Relaxed crystal structures

Pb3ZnNb2O9 (Cm), relaxed in r2SCAN:
{"group": "Cm", "cell": {"a": 5.724, "b": 17.208, "c": 4.158, "beta": 90.67}, "sites": [["Pb", "2a", 0, 0, 0], ["Pb", "4b", 0.054, 0.3556, 0.9876], ["Zn", "2a", 0.5349, 0, 0.4482], ["Nb", "4b", 0.0639, 0.1702, 0.4559], ["O", "2a", 0.5903, 0, 0.9225], ["O", "4b", 0.0646, 0.1691, 0.8984], ["O", "4b", 0.3025, 0.2538, 0.3834], ["O", "4b", 0.3164, 0.0942, 0.395], ["O", "4b", 0.3341, 0.4128, 0.3795]]}
